Relaxed crystal structures

ScGe (Cmcm), relaxed in PBEsol:
{"group": "Cmcm", "cell": {"a": 3.978, "b": 9.999, "c": 3.735}, "sites": [["Sc", "4c", 0, 0.1364, 0.25], ["Ge", "4c", 0, 0.4102, 0.25]]}

Sc2GeTe (Cmcm), relaxed in r2SCAN:
{"group": "Cmcm", "cell": {"a": 3.992, "b": 22.709, "c": 3.938}, "sites": [["Sc", "4c", 0, 0.0592, 0.25], ["Sc", "4c", 0, 0.3408, 0.25], ["Ge", "4c", 0, 0.4582, 0.25], ["Te", "4c", 0, 0.1902, 0.25]]}

Sc4Ge3Se (Cmcm), relaxed in r2SCAN:
{"group": "Cmcm", "cell": {"a": 3.952, "b": 41.31, "c": 3.802}, "sites": [["Sc", "4c", 0, 0.0333, 0.25], ["Sc", "4c", 0, 0.411, 0.25], ["Sc", "4c", 0, 0.6548, 0.25], ["Sc", "4c", 0, 0.789, 0.25], ["Ge", "4c", 0, 0.4779, 0.25], ["Ge", "4c", 0, 0.1, 0.25], ["Ge", "4c", 0, 0.8547, 0.25], ["Se", "4c", 0, 0.7201, 0.25]]}

Sc2Zr2Ge3Se (Cmcm), relaxed in r2SCAN:
{"group": "Cmcm", "cell": {"a": 3.853, "b": 41.527, "c": 3.853}, "sites": [["Zr", "4c", 0, 0.0339, 0.25], ["Zr", "4c", 0, 0.4119, 0.25], ["Sc", "4c", 0, 0.6548, 0.25], ["Sc", "4c", 0, 0.7896, 0.25], ["Ge", "4c", 0, 0.4779, 0.25], ["Ge", "4c", 0, 0.1, 0.25], ["Ge", "4c", 0, 0.8548, 0.25], ["Se", "4c", 0, 0.7202, 0.25]]}

Sc2Zr2GeSi2Se (Cmcm), relaxed in r2SCAN:
{"group": "Cmcm", "cell": {"a": 3.823, "b": 41.212, "c": 3.782}, "sites": [["Zr", "4c", 0, 0.0346, 0.25], ["Zr", "4c", 0, 0.4141, 0.25], ["Sc", "4c", 0, 0.6542, 0.25], ["Sc", "4c", 0, 0.7909, 0.25], ["Si", "4c", 0, 0.4809, 0.25], ["Si", "4c", 0, 0.1006, 0.25], ["Ge", "4c", 0, 0.8573, 0.25], ["Se", "4c", 0, 0.7201, 0.25]]}

Sc2Hf2GeSi2Se (Cmcm), relaxed in r2SCAN:
{"group": "Cmcm", "cell": {"a": 3.786, "b": 40.961, "c": 3.759}, "sites": [["Hf", "4c", 0, 0.0342, 0.25], ["Hf", "4c", 0, 0.4153, 0.25], ["Sc", "4c", 0, 0.6533, 0.25], ["Sc", "4c", 0, 0.7916, 0.25], ["Si", "4c", 0, 0.4809, 0.25], ["Si", "4c", 0, 0.0995, 0.25], ["Ge", "4c", 0, 0.8584, 0.25], ["Se", "4c", 0, 0.7198, 0.25]]}

Sc2Zr2GeSi2Se (Pmmn), relaxed in r2SCAN:
{"group": "Pmmn", "origin": 2, "cell": {"a": 3.857, "b": 3.784, "c": 21.204}, "sites": [["Zr", "2a", 0.25, 0.25, 0.9497], ["Si", "2a", 0.25, 0.25, 0.0791], ["Si", "2b", 0.25, 0.75, 0.1583], ["Zr", "2b", 0.25, 0.75, 0.8194], ["Sc", "2b", 0.25, 0.75, 0.2986], ["Ge", "2b", 0.25, 0.75, 0.6949], ["Sc", "2b", 0.25, 0.75, 0.5727], ["Se", "2b", 0.25, 0.75, 0.4375]]}
